Relaxed crystal structures

In2VO5 (Pnma), relaxed in r2SCAN:
{"group": "Pnma", "cell": {"a": 7.281, "b": 3.444, "c": 14.912}, "sites": [["In", "4c", 0.0992, 0.25, 0.0833], ["In", "4c", 0.1727, 0.25, 0.7393], ["V", "4c", 0.1065, 0.25, 0.4231], ["O", "4c", 0.2361, 0.25, 0.3228], ["O", "4c", 0.3441, 0.25, 0.4946], ["O", "4c", 0.3706, 0.25, 0.1499], ["O", "4c", 0.4324, 0.25, 0.9524], ["O", "4c", 0.4404, 0.25, 0.6761]]}

Ga2V3O8 (Cmce), relaxed in r2SCAN:
{"group": "Cmce", "cell": {"a": 5.832, "b": 11.56, "c": 8.216}, "sites": [["Ga", "8f", 0, 0.1254, 0.3836], ["V", "4a", 0, 0, 0], ["V", "8e", 0.25, 0.3676, 0.25], ["O", "8f", 0, 0.0046, 0.7561], ["O", "8f", 0, 0.2448, 0.7569], ["O", "16g", 0.2451, 0.1149, 0.9841]]}

Ga2V3O8 (P63mc), relaxed in r2SCAN:
{"group": "P6_3mc", "cell": {"a": 5.781, "c": 9.246}, "sites": [["Ga", "2b", "1/3", "2/3", 0.51], ["Ga", "2b", "1/3", "2/3", 0.9153], ["V", "6c", 0.1571, 0.8429, 0.2267], ["O", "2a", 0, 0, 0.3447], ["O", "2b", "1/3", "2/3", 0.117], ["O", "6c", 0.4862, 0.5138, 0.3623], ["O", "6c", 0.1702, 0.8298, 0.6227]]}

Ga4TiO8 (Cmce), no spin, relaxed in r2SCAN:
{"group": "Cmce", "cell": {"a": 5.92, "b": 11.469, "c": 8.154}, "sites": [["Ga", "8f", 0, 0.124, 0.3867], ["Ti", "4a", 0, 0, 0], ["Ga", "8e", 0.25, 0.3569, 0.25], ["O", "8f", 0, 0.0065, 0.7589], ["O", "8f", 0, 0.2463, 0.7553], ["O", "16g", 0.2435, 0.1156, 0.9856]]}

Ga4TiO8 (Cmc21), no spin, relaxed in r2SCAN:
{"group": "Cmc2_1", "cell": {"a": 5.818, "b": 10.095, "c": 9.158}, "sites": [["Ga", "4a", 0, 0.3295, 0.51], ["Ga", "4a", 0, 0.3366, 0.9034], ["Ti", "4a", 0, 0.1479, 0.2203], ["Ga", "8b", 0.246, 0.9123, 0.2211], ["O", "4a", 0, -0.0017, 0.3321], ["O", "4a", 0, 0.332, 0.1093], ["O", "4a", 0, 0.482, 0.3535], ["O", "8b", 0.727, 0.7534, 0.3566], ["O", "4a", 0, 0.17, 0.6189], ["O", "8b", 0.2542, 0.9141, 0.6168]]}

Lu2V2O7 (C2/m), relaxed in r2SCAN:
{"group": "C2/m", "cell": {"a": 6.488, "b": 9.263, "c": 5.14, "beta": 100.49}, "sites": [["Lu", "4g", 0, 0.3128, 0], ["V", "4i", 0.2461, 0, 0.3995], ["O", "2c", 0, 0, 0.5], ["O", "4i", 0.423, 0, 0.7225], ["O", "8j", 0.2276, 0.1634, 0.2073]]}

Zn3V2TeO10 (P21/c), relaxed in r2SCAN:
{"group": "P2_1/c", "cell": {"a": 5.247, "b": 30.438, "c": 5.499, "beta": 98.67}, "sites": [["Zn", "4e", 0.0793, 0.2267, 0.2163], ["Zn", "4e", 0.1933, 0.0581, 0.3541], ["Zn", "4e", 0.2776, 0.6297, 0.2309], ["V", "4e", 0.2533, 0.5551, 0.7808], ["V", "4e", 0.4273, 0.7055, 0.7702], ["Te", "4e", 0.1724, 0.1311, 0.9272], ["O", "4e", 0.0146, 0.1641, 0.1588], ["O", "4e", 0.105, 0.5848, 0.5147], ["O", "4e", 0.1162, 0.5789, 0.0171], ["O", "4e", 0.1848, 0.5018, 0.7608], ["O", "4e", 0.1851, 0.7397, 0.6426], ["O", "4e", 0.3023, 0.2309, 0.5665], ["O", "4e", 0.3154, 0.6683, 0.9473], ["O", "4e", 0.3858, 0.0996, 0.1724], ["O", "4e", 0.4283, 0.0646, 0.6703], ["O", "4e", 0.4695, 0.1761, 0.9772]]}
